Relaxed surfaces of W5Si3 (I4/mcm)

Miller indices refer to the conventional cell with roughly a = 9.6 Å, c = 4.9 Å. A slab's termination, or an adsorbate's site, needn't be the most stable one. Unless it was free, the lattice is the bulk crystal's, which may come from another functional.

A (101) slab with O added as an adsorbate (1 O, 12 Si and 20 W atoms), relaxed in r2SCAN with the first 17 atoms held:
33
Lattice="7.2355 0 0 0.8434 7.1861 0 0 0 22.8656" pbc="T T F"
W 1.565 4.222 6.522
Si 2.038 1.758 6.614
Si 5.63 0.731 6.686
Si 3.765 5.471 6.725
W 6.323 5.388 6.803
W 4.273 3.003 7.006
W 1.59 6.823 7.219
W 7.002 2.649 7.64
W 3.534 0.3 8.227
Si 0.62 4.86 8.805
W 2.633 3.34 8.973
W 5.255 4.752 9
Si 1.272 1.147 9.09
W 6.129 0.035 9.248
Si 4.853 2.166 9.478
W 2.672 5.868 9.919
W 7.093 2.818 10.446
Si 4.924 6.525 10.861
W 2.776 1.467 11.139
Si 0.423 0.351 11.27
W 7.165 5.331 11.341
W 4.494 3.944 11.355
Si 1.907 3.812 11.618
W 5.393 1.177 12.074
W 2.74 6.027 12.729
W 0.998 1.826 13.224
W 5.528 5.675 13.321
Si 6.02 3.22 13.474
Si 3.392 0.675 13.647
W 3.479 3.19 13.601
Si 7.72 6.965 13.722
W 0.949 4.531 13.926
O 1.763 2.992 14.799

A (101) slab with O added as an adsorbate (1 O, 12 Si and 20 W atoms), relaxed in r2SCAN with the first 17 atoms held:
33
Lattice="7.2355 0 0 0.8434 7.1861 0 0 0 22.8656" pbc="T T F"
W 1.565 4.222 6.522
Si 2.038 1.758 6.614
Si 5.63 0.731 6.686
Si 3.765 5.471 6.725
W 6.323 5.388 6.803
W 4.273 3.003 7.006
W 1.59 6.823 7.219
W 7.002 2.649 7.64
W 3.534 0.3 8.227
Si 0.62 4.86 8.805
W 2.633 3.34 8.973
W 5.255 4.752 9
Si 1.272 1.147 9.09
W 6.129 0.035 9.248
Si 4.853 2.166 9.478
W 2.672 5.868 9.919
W 7.093 2.818 10.446
Si 4.91 6.534 10.849
W 2.79 1.468 11.131
Si 0.419 0.342 11.275
W 4.474 3.949 11.323
W 7.137 5.355 11.371
Si 1.888 3.827 11.594
W 5.385 1.135 12.129
W 2.776 6.001 12.696
W 1.005 1.81 13.149
Si 6.107 3.279 13.321
W 5.47 5.732 13.322
W 3.458 3.319 13.514
Si 3.302 0.761 13.678
Si 7.759 6.861 13.677
W 0.988 4.422 14.261
O 1.147 4.312 15.956

A (101) slab (12 Si and 20 W atoms), relaxed in HSE06+D4 with the first 17 atoms held:
32
Lattice="7.2355 0 0 0.8434 7.1861 0 0 0 22.8656" pbc="T T F"
W 1.565 4.222 6.522
Si 2.038 1.758 6.614
Si 5.63 0.731 6.686
Si 3.765 5.471 6.725
W 6.323 5.388 6.803
W 4.273 3.003 7.006
W 1.59 6.823 7.219
W 7.002 2.649 7.64
W 3.534 0.3 8.227
Si 0.62 4.86 8.805
W 2.633 3.34 8.973
W 5.255 4.752 9
Si 1.272 1.147 9.09
W 6.129 0.035 9.248
Si 4.853 2.166 9.478
W 2.672 5.868 9.919
W 7.093 2.818 10.446
Si 4.911 6.529 10.861
W 2.795 1.469 11.082
Si 0.413 0.347 11.251
W 4.509 3.938 11.343
W 7.12 5.332 11.364
Si 1.909 3.826 11.524
W 5.39 1.214 12.085
W 2.756 6.044 12.694
W 0.937 1.864 13.097
W 5.501 5.682 13.305
W 3.439 3.295 13.514
Si 3.295 0.771 13.621
Si 6.002 3.217 13.593
Si 7.724 6.937 13.709
W 0.965 4.47 13.78

A (101) slab with O added as an adsorbate (1 O, 12 Si and 20 W atoms), relaxed in HSE06+D4 with the first 17 atoms held:
33
Lattice="7.2355 0 0 0.8434 7.1861 0 0 0 22.8656" pbc="T T F"
W 1.565 4.222 6.522
Si 2.038 1.758 6.614
Si 5.63 0.731 6.686
Si 3.765 5.471 6.725
W 6.323 5.388 6.803
W 4.273 3.003 7.006
W 1.59 6.823 7.219
W 7.002 2.649 7.64
W 3.534 0.3 8.227
Si 0.62 4.86 8.805
W 2.633 3.34 8.973
W 5.255 4.752 9
Si 1.272 1.147 9.09
W 6.129 0.035 9.248
Si 4.853 2.166 9.478
W 2.672 5.868 9.919
W 7.093 2.818 10.446
Si 4.928 6.553 10.821
W 2.796 1.48 11.095
Si 0.393 0.342 11.235
W 4.486 3.955 11.321
W 7.13 5.317 11.336
Si 1.9 3.796 11.618
W 5.359 1.2 12.098
W 2.772 6.033 12.601
W 0.993 1.789 13.07
Si 6.125 3.307 13.331
W 5.46 5.733 13.265
Si 3.296 0.737 13.64
W 3.56 3.234 13.569
Si 7.725 6.862 13.62
W 1.128 4.429 14.001
O 2.452 3.933 15.147

A (101) slab with O added as an adsorbate (1 O, 12 Si and 20 W atoms), relaxed in HSE06+D4 with the first 17 atoms held:
33
Lattice="7.2355 0 0 0.8434 7.1861 0 0 0 22.8656" pbc="T T F"
W 1.565 4.222 6.522
Si 2.038 1.758 6.614
Si 5.63 0.731 6.686
Si 3.765 5.471 6.725
W 6.323 5.388 6.803
W 4.273 3.003 7.006
W 1.59 6.823 7.219
W 7.002 2.649 7.64
W 3.534 0.3 8.227
Si 0.62 4.86 8.805
W 2.633 3.34 8.973
W 5.255 4.752 9
Si 1.272 1.147 9.09
W 6.129 0.035 9.248
Si 4.853 2.166 9.478
W 2.672 5.868 9.919
W 7.093 2.818 10.446
Si 4.922 6.54 10.826
W 2.765 1.473 11.106
Si 0.417 0.34 11.241
W 4.494 3.944 11.326
W 7.145 5.303 11.309
Si 1.912 3.816 11.576
W 5.391 1.187 12.015
W 2.742 6.033 12.691
W 1.001 1.821 13.172
W 5.532 5.67 13.262
Si 6.024 3.214 13.409
W 3.469 3.185 13.543
Si 3.399 0.679 13.587
Si 7.714 6.966 13.663
W 0.957 4.53 13.863
O 1.755 2.988 14.724
